Relaxed crystal structures

Ba2Nd2Fe4O11 (Cmmm), relaxed in HSE06:
{"group": "Cmmm", "cell": {"a": 7.963, "b": 15.562, "c": 3.894}, "sites": [["Ba", "4e", 0.25, 0.25, 0], ["Nd", "4g", 0.2691, 0, 0], ["Fe", "4j", 0, 0.1257, 0.5], ["Fe", "4j", 0, 0.3765, 0.5], ["O", "2c", 0.5, 0, 0.5], ["O", "4i", 0, 0.0924, 0], ["O", "4i", 0, 0.3815, 0], ["O", "4j", 0, 0.2475, 0.5], ["O", "8q", 0.2406, 0.1053, 0.5]]}

NdMnO3 (Pnma), relaxed in HSE06:
{"group": "Pnma", "cell": {"a": 5.943, "b": 7.484, "c": 5.415}, "sites": [["Nd", "4c", 0.0781, 0.25, 0.4849], ["Mn", "4a", 0, 0, 0], ["O", "4c", 0.4768, 0.25, 0.591], ["O", "8d", 0.176, 0.5457, 0.7146]]}

NdCrO4 (I41/amd), relaxed in HSE06:
{"group": "I4_1/amd", "origin": 2, "cell": {"a": 7.328, "c": 6.377}, "sites": [["Nd", "4a", 0, 0.75, 0.125], ["Cr", "4b", 0, 0.25, 0.375], ["O", "16h", 0, 0.0742, 0.205]]}

NdCrO4 (I41/amd), relaxed in PBE0:
{"group": "I4_1/amd", "origin": 2, "cell": {"a": 7.326, "c": 6.38}, "sites": [["Nd", "4a", 0, 0.75, 0.125], ["Cr", "4b", 0, 0.25, 0.375], ["O", "16h", 0, 0.0743, 0.205]]}

BaNd2NiO5 (Immm), relaxed in HSE06:
{"group": "Immm", "cell": {"a": 3.829, "b": 5.93, "c": 11.695}, "sites": [["Ba", "2a", 0, 0, 0], ["Nd", "4j", 0.5, 0, 0.2979], ["Ni", "2c", 0.5, 0.5, 0], ["O", "2d", 0.5, 0, 0.5], ["O", "8l", 0, 0.241, 0.3557]]}

Nd3FeO6 (Cmc21), relaxed in HSE06:
{"group": "Cmc2_1", "cell": {"a": 9.213, "b": 11.555, "c": 5.617}, "sites": [["Nd", "4a", 0, 0.1037, 0], ["Nd", "8b", 0.1929, 0.3938, 0.0435], ["Fe", "4a", 0, 0.3078, 0.5771], ["O", "4a", 0, 0.285, 0.2452], ["O", "4a", 0, 0.4574, 0.7148], ["O", "8b", 0.1538, 0.2389, 0.7469], ["O", "8b", 0.1598, 0.0132, 0.2731]]}

BaNd2CoO5 (Immm), relaxed in HSE06:
{"group": "Immm", "cell": {"a": 3.807, "b": 5.955, "c": 11.841}, "sites": [["Ba", "2a", 0, 0, 0], ["Nd", "4j", 0.5, 0, 0.2973], ["Co", "2c", 0.5, 0.5, 0], ["O", "2d", 0.5, 0, 0.5], ["O", "8l", 0, 0.2427, 0.354]]}

Nd2MnGaO6 (P21/c), relaxed in HSE06:
{"group": "P2_1/c", "cell": {"a": 5.406, "b": 5.754, "c": 9.303, "beta": 125.14}, "sites": [["Nd", "4e", 0.265, 0.0668, 0.7502], ["Mn", "2a", 0, 0, 0], ["Ga", "2d", 0.5, 0, 0.5], ["O", "4e", 0.1571, 0.0207, 0.2444], ["O", "4e", 0.2637, 0.6834, 0.0466], ["O", "4e", 0.3335, 0.1934, 0.0438]]}

SrNdCrO4 (I4mm), relaxed in HSE06:
{"group": "I4mm", "cell": {"a": 3.835, "c": 12.277}, "sites": [["Sr", "2a", 0, 0, 0], ["Nd", "2a", 0, 0, 0.2821], ["Cr", "2a", 0, 0, 0.641], ["O", "2a", 0, 0, 0.4723], ["O", "2a", 0, 0, 0.8056], ["O", "4b", 0, 0.5, 0.1501]]}

NaNd3MnTi3O12 (P1), relaxed in HSE06:
{"group": "P1", "cell": {"a": 5.442, "b": 5.618, "c": 7.787, "alpha": 89.82, "beta": 89.86, "gamma": 89.72}, "sites": [["Na", "1a", 0.0058, -0.0083, -0.0087], ["Nd", "1a", 0.0161, 0.0713, 0.5099], ["Nd", "1a", 0.4936, 0.5665, 0.5057], ["Nd", "1a", 0.5203, 0.4569, 0.9924], ["Mn", "1a", 0.5066, 0.0105, 0.7573], ["Ti", "1a", 0.0152, 0.5325, 0.2515], ["Ti", "1a", 0.0043, 0.5224, 0.7624], ["Ti", "1a", 0.5279, 0.0139, 0.2388], ["O", "1a", 0.0848, 0.541, 0.0035], ["O", "1a", 0.1983, 0.7897, 0.6917], ["O", "1a", 0.2098, 0.793, 0.3027], ["O", "1a", 0.2813, 0.3083, 0.296], ["O", "1a", 0.2858, 0.322, 0.705], ["O", "1a", 0.4211, 0.0426, 0.0178], ["O", "1a", 0.5894, 0.9917, 0.4842], ["O", "1a", 0.7055, 0.6935, 0.7807], ["O", "1a", 0.7015, 0.7123, 0.2104], ["O", "1a", 0.7812, 0.2299, 0.2085], ["O", "1a", 0.8121, 0.239, 0.7854], ["O", "1a", 0.9206, 0.4939, 0.4897]]}

NaNdFeWO6 (P21), relaxed in HSE06:
{"group": "P2_1", "cell": {"a": 5.483, "b": 5.515, "c": 7.97, "beta": 90.49}, "sites": [["Na", "2a", 0.2531, 0, 0.4996], ["Nd", "2a", 0.2609, 0.0695, 0.0007], ["Fe", "2a", 0.2512, 0.5311, 0.256], ["W", "2a", 0.2392, 0.5225, 0.7346], ["O", "2a", 0.0419, 0.2092, 0.2768], ["O", "2a", 0.0735, 0.2288, 0.7167], ["O", "2a", 0.1616, 0.4964, 0.9891], ["O", "2a", 0.3237, 0.5517, 0.5171], ["O", "2a", 0.4471, 0.7867, 0.8079], ["O", "2a", 0.4751, 0.8134, 0.1961]]}

NdVO3 (Pnma), relaxed in HSE06:
{"group": "Pnma", "cell": {"a": 5.624, "b": 7.741, "c": 5.426}, "sites": [["Nd", "4c", 0.0557, 0.25, 0.4861], ["V", "4a", 0, 0, 0], ["O", "4c", 0.4762, 0.25, 0.5879], ["O", "8d", 0.2043, 0.5458, 0.7061]]}
